Relaxed structures: Ba0.5Sr0.5TiO3/YInO3 on YInO3(001)

Each layer is strained to the substrate's lattice, and an alloy is one ordered cell. In a superlattice, the layers' middles were held while the interfaces relaxed.

Bulk Ba0.5Sr0.5TiO3, strained in its (001) plane, started from a⁻a⁻c⁻ tilts (Ba0.5Sr0.5TiO3), relaxed in r2SCAN:
{"group": "Pmma", "cell": {"a": 7.818, "b": 5.676, "c": 5.676}, "sites": [["Ba", "2e", 0.25, 0, 0.5001], ["O", "2e", 0.25, 0, 0.0002], ["O", "2f", 0.25, 0.5, 0.4996], ["O", "8l", 0.0001, 0.254, 0.754], ["Sr", "2f", 0.25, 0.5, 0.0001], ["Ti", "2a", 0, 0, 0], ["Ti", "2d", 0, 0.5, 0.5]]}

A superlattice of the two layers (5 Ba, 13 In, 72 O, 6 Sr, 11 Ti and 13 Y atoms), relaxed in r2SCAN:
120
Lattice="5.676 0 0 0 5.676 0 0 0 47.7439" pbc="T T T"
O 4.041 1.018 0.045
O 4.78 3.939 0.165
O 0.13 0.085 1.916
O 2.648 2.844 2.001
Ba 2.81 5.599 1.982
Sr 0.029 2.712 2.076
O 4.244 1.475 3.873
Ti 2.817 2.699 3.906
O 4.293 4.272 3.852
Ti 0.005 5.533 3.9
O 1.413 1.45 3.991
O 1.346 4.252 3.966
O 5.641 0.02 5.865
Sr 5.664 2.783 5.903
O 2.868 2.855 5.875
Ba 2.839 5.642 5.879
Ti 0 0 7.817
O 1.397 1.441 7.816
O 4.28 1.442 7.819
Ti 2.838 2.838 7.817
O 1.396 4.234 7.815
O 4.279 4.235 7.818
O 0.002 0 9.771
Ba 2.838 0 9.771
Sr 0.001 2.838 9.771
O 2.835 2.838 9.771
Ti 0 0 11.725
O 1.397 1.441 11.727
O 4.28 1.442 11.724
Ti 2.838 2.838 11.725
O 1.396 4.234 11.727
O 4.279 4.235 11.724
Ba 2.838 0 13.679
O 5.674 0 13.679
Sr -0.001 2.838 13.679
O 2.841 2.838 13.679
O 1.382 1.39 15.605
Ti 2.808 2.951 15.647
O 1.393 4.173 15.581
Ti 0.006 0.118 15.655
O 4.307 1.401 15.694
O 4.234 4.183 15.68
Sr 0.016 2.9 17.506
Ba 2.814 0.047 17.58
O 2.659 2.839 17.617
O 0.126 5.603 17.592
O 4.257 1.338 19.332
O 4.432 4.106 19.345
Ti 5.606 0.155 19.593
Ti 2.963 3.025 19.584
O 1.354 1.407 19.792
O 1.697 4.387 19.899
Y 2.763 0.355 21.445
O 3.319 2.589 21.381
O 5.09 5.587 21.423
Sr 0.075 3.054 21.451
O 1.317 1.597 22.88
O 1.993 4.682 23.022
In 2.869 2.833 23.541
In 0.144 5.646 23.533
O 4.702 3.908 24.017
O 4.095 1.148 24.071
Y 3.003 5.37 25.431
Y 5.581 2.503 25.541
O 2.051 3.249 25.524
O 0.873 0.404 25.56
O 3.944 1.117 26.905
O 4.56 3.973 26.885
In 0.006 0.005 27.546
In 2.841 2.856 27.54
O 1.083 1.762 28.141
O 1.718 4.565 28.194
Y 2.729 0.331 29.569
O 3.649 2.449 29.559
Y 0.118 3.175 29.579
O 4.859 5.286 29.564
O 1.08 1.756 31
O 1.758 4.594 31
In 0 0 31.592
In 2.838 2.838 31.592
O 3.918 1.082 32.183
O 4.596 3.92 32.183
O 0.806 0.392 33.611
Y 5.575 2.509 33.611
O 2.032 3.23 33.611
Y 2.939 5.347 33.611
O 3.918 1.082 35.039
O 4.596 3.92 35.039
In 0 0 35.63
In 2.838 2.838 35.63
O 1.08 1.756 36.221
O 1.758 4.594 36.221
Y 2.737 0.329 37.649
O 3.644 2.446 37.649
Y 0.101 3.167 37.649
O 4.87 5.284 37.649
O 1.088 1.759 39.072
O 1.755 4.593 39.066
In 0.017 0.007 39.669
In 2.836 2.846 39.665
O 4.592 3.938 40.249
O 3.941 1.103 40.259
O 0.851 0.421 41.686
Y 5.558 2.522 41.674
O 2.025 3.251 41.681
Y 2.989 5.36 41.695
O 3.985 1.125 43.088
O 4.596 3.973 43.079
In 0.06 0.013 43.695
In 2.836 2.851 43.672
O 1.794 4.602 44.33
O 1.14 1.74 44.39
O 3.631 2.521 45.643
O 5.005 5.355 45.735
Y 2.757 0.355 45.766
Y 0.121 3.167 45.818
O 1.651 4.569 47.206
O 1.138 1.565 47.263
In 2.926 2.901 47.635
Ti 5.566 0.008 47.65
